Relaxed crystal structures

RbInH2 (Cmcm), relaxed in r2SCAN:
{"group": "Cmcm", "cell": {"a": 5.806, "b": 12.952, "c": 5.064}, "sites": [["Rb", "4c", 0, 0.1509, 0.25], ["In", "4c", 0, 0.4488, 0.25], ["H", "8g", 0.2364, 0.3555, 0.25]]}

InGaTe2 (P-3m1), relaxed in r2SCAN:
{"group": "P-3m1", "cell": {"a": 4.21, "c": 18.058}, "sites": [["Ga", "2d", "1/3", "2/3", 0.1721], ["In", "2d", "1/3", "2/3", 0.317], ["Te", "2d", "1/3", "2/3", 0.8951], ["Te", "2d", "1/3", "2/3", 0.6034]]}

InGaTe2 (R3m), relaxed in r2SCAN:
{"group": "R3m", "cell": {"a": 4.211, "c": 26.984}, "sites": [["Ga", "3a", 0, 0, 0], ["In", "3a", 0, 0, 0.097], ["Te", "3a", 0, 0, 0.2885], ["Te", "3a", 0, 0, 0.4836]]}

InGaTe2 (P-6m2), relaxed in r2SCAN:
{"group": "P-6m2", "cell": {"a": 4.212, "c": 18.04}, "sites": [["Ga", "2h", "1/3", "2/3", 0.0677], ["Te", "2i", "2/3", "1/3", 0.1342], ["In", "2i", "2/3", "1/3", 0.4228], ["Te", "2h", "1/3", "2/3", 0.3429]]}

InGaTe2 (Cmc21), relaxed in r2SCAN:
{"group": "Cmc2_1", "cell": {"a": 12.638, "b": 7.297, "c": 18.057}, "sites": [["Ga", "8b", 0.3333, 0.333, 0.1681], ["In", "8b", 0.3334, 0.3329, 0.313], ["In", "4a", 0, 0.3329, 0.1772], ["Ga", "4a", 0, 0.333, 0.3224], ["Te", "4a", 0, 0.6784, 0.1004], ["Te", "8b", 0.1727, 0.1602, 0.1002], ["Te", "4a", 0, 0.6551, 0.3913], ["Te", "8b", 0.1611, 0.1719, 0.3911]]}

InGaTe2 (Cm), relaxed in r2SCAN:
{"group": "Cm", "cell": {"a": 7.3, "b": 12.645, "c": 9.318, "beta": 105.15}, "sites": [["Ga", "4b", 0.1124, 0.3332, 0.3373], ["In", "4b", 0.2094, 0.3332, 0.6283], ["In", "2a", 0.1182, 0, 0.3558], ["Ga", "2a", 0.2155, 0, 0.6473], ["Te", "2a", 0.4125, 0, 0.202], ["Te", "4b", 0.8943, 0.1726, 0.2012], ["Te", "2a", 0.5838, 0, 0.7848], ["Te", "4b", 0.1005, 0.161, 0.7853]]}

InGaTe2 (C2/m), relaxed in r2SCANh:
{"group": "C2/m", "cell": {"a": 17.924, "b": 4.225, "c": 7.35, "beta": 98.28}, "sites": [["Ga", "4i", 0.0696, 0, 0.0253], ["In", "4i", 0.5771, 0, 0.5241], ["Te", "4i", 0.1497, 0, 0.3642], ["Te", "4i", 0.6415, 0, 0.9002]]}

InGaTe2 (C2/m), relaxed in r2SCAN:
{"group": "C2/m", "cell": {"a": 18.112, "b": 4.214, "c": 7.331, "beta": 97.85}, "sites": [["Ga", "4i", 0.3283, 0, 0.7793], ["In", "4i", 0.8173, 0, 0.2693], ["Te", "4i", 0.8943, 0, 0.6384], ["Te", "4i", 0.3976, 0, 0.1247]]}
